Relaxed crystal structures

AgCr2S4 (R3m), relaxed in r2SCAN+rVV10:
{"group": "R3m", "cell": {"a": 3.427, "c": 36.628}, "sites": [["Cr", "3a", 0, 0, 0], ["Cr", "3a", 0, 0, 0.8574], ["Ag", "3a", 0, 0, 0.0883], ["S", "3a", 0, 0, 0.2994], ["S", "3a", 0, 0, 0.7057], ["S", "3a", 0, 0, 0.1537], ["S", "3a", 0, 0, 0.5586]]}

Ag2CrS3 (Cmc21), relaxed in r2SCAN+rVV10:
{"group": "Cmc2_1", "cell": {"a": 11.218, "b": 6.729, "c": 6.554}, "sites": [["Ag", "8b", 0.1379, 0.3076, 0], ["Cr", "4a", 0, 0.1705, 0.4211], ["S", "8b", 0.1624, 0.3353, 0.3696], ["S", "4a", 0, 0.125, 0.7652]]}

AgCrPS5 (C2/m), relaxed in r2SCAN+rVV10:
{"group": "C2/m", "cell": {"a": 11.268, "b": 7.008, "c": 11.788, "beta": 134.07}, "sites": [["Ag", "4i", 0.3153, 0.5, 0.4045], ["Cr", "4g", 0, 0.267, 0], ["P", "4i", 0.2276, 0, 0.2991], ["S", "4i", 0.9365, 0.5, 0.0816], ["S", "4i", 0.9718, 0, 0.1254], ["S", "4i", 0.3435, 0, 0.5235], ["S", "8j", 0.2878, 0.2355, 0.2401]]}

Ag3Cr2P2S10 (Cm), relaxed in r2SCAN+rVV10:
{"group": "Cm", "cell": {"a": 19.119, "b": 7.081, "c": 5.494, "beta": 109.07}, "sites": [["Ag", "2a", 0.1611, 0.5, 0.1007], ["Ag", "2a", 0.2552, 1, 0.5886], ["Ag", "2a", 0.8245, 0.5, 1.2073], ["Cr", "4b", -0.0265, 0.2615, -0.0682], ["P", "2a", 0.1082, 0, 0.0465], ["P", "2a", 0.8288, 0, 0.7867], ["S", "2a", 0.9446, 0.5, 0.174], ["S", "2a", 0.0169, 0.5, 0.7268], ["S", "2a", 0.0172, 0, 0.7182], ["S", "2a", 0.9186, 0, 0.1256], ["S", "2a", 0.1989, 0, -0.0605], ["S", "2a", 0.7247, 0, 0.7744], ["S", "4b", 0.0973, 0.2303, 0.2575], ["S", "4b", 0.8533, 0.2387, 0.6072]]}

Ag2Cr3(P2S6)S4 (C2), relaxed in r2SCAN+rVV10:
{"group": "C2", "cell": {"a": 5.96, "b": 17.381, "c": 7.222, "beta": 110.84}, "sites": [["Ag", "4c", 0.2331, 0.407, 0.4199], ["Cr", "2a", 0, 0.6299, 0], ["Cr", "2a", 0, 0.2183, 0], ["Cr", "2a", 0, 0.8239, 0], ["P", "4c", 0.063, 0.0291, 0.162], ["S", "4c", 0.242, 0.3169, 0.1724], ["S", "4c", 0.7459, 0.2269, 0.1965], ["S", "4c", 0.279, 0.126, 0.2314], ["S", "4c", 0.7705, 0.0373, 0.2371], ["S", "4c", 0.2429, 0.9268, 0.2367]]}

Ag4Cr5S10 (C2/m), relaxed in r2SCAN+rVV10:
{"group": "C2/m", "cell": {"a": 14.265, "b": 3.498, "c": 13.64, "beta": 105.75}, "sites": [["Ag", "4i", 0.328, 0.5, 0.1102], ["Ag", "4i", 0.4934, 0, 0.3221], ["Cr", "2a", 0, 0, 0], ["Cr", "4i", 0.1475, 0.5, 0.2077], ["Cr", "4i", 0.3068, 0, 0.417], ["S", "4i", 0.4187, 0.5, 0.4226], ["S", "4i", 0.2668, 0, 0.2332], ["S", "4i", 0.1219, 0.5, 0.0268], ["S", "4i", 0.0258, 0, 0.182], ["S", "4i", 0.1858, 0.5, 0.4007]]}

Ag4Cr5S10 (C2/m), relaxed in r2SCAN+rVV10:
{"group": "C2/m", "cell": {"a": 17.289, "b": 3.468, "c": 12.908, "beta": 110.9}, "sites": [["Ag", "4i", 0.3173, 0, 0.0973], ["Ag", "4i", 0.4925, 0.5, 0.3458], ["Cr", "2a", 0, 0, 0], ["Cr", "4i", 0.1432, 0.5, 0.203], ["Cr", "4i", 0.3012, 0, 0.4189], ["S", "4i", 0.3972, 0.5, 0.4449], ["S", "4i", 0.2434, 0, 0.2192], ["S", "4i", 0.0962, 0.5, 0.0082], ["S", "4i", 0.0478, 0, 0.1995], ["S", "4i", 0.2004, 0.5, 0.3978]]}
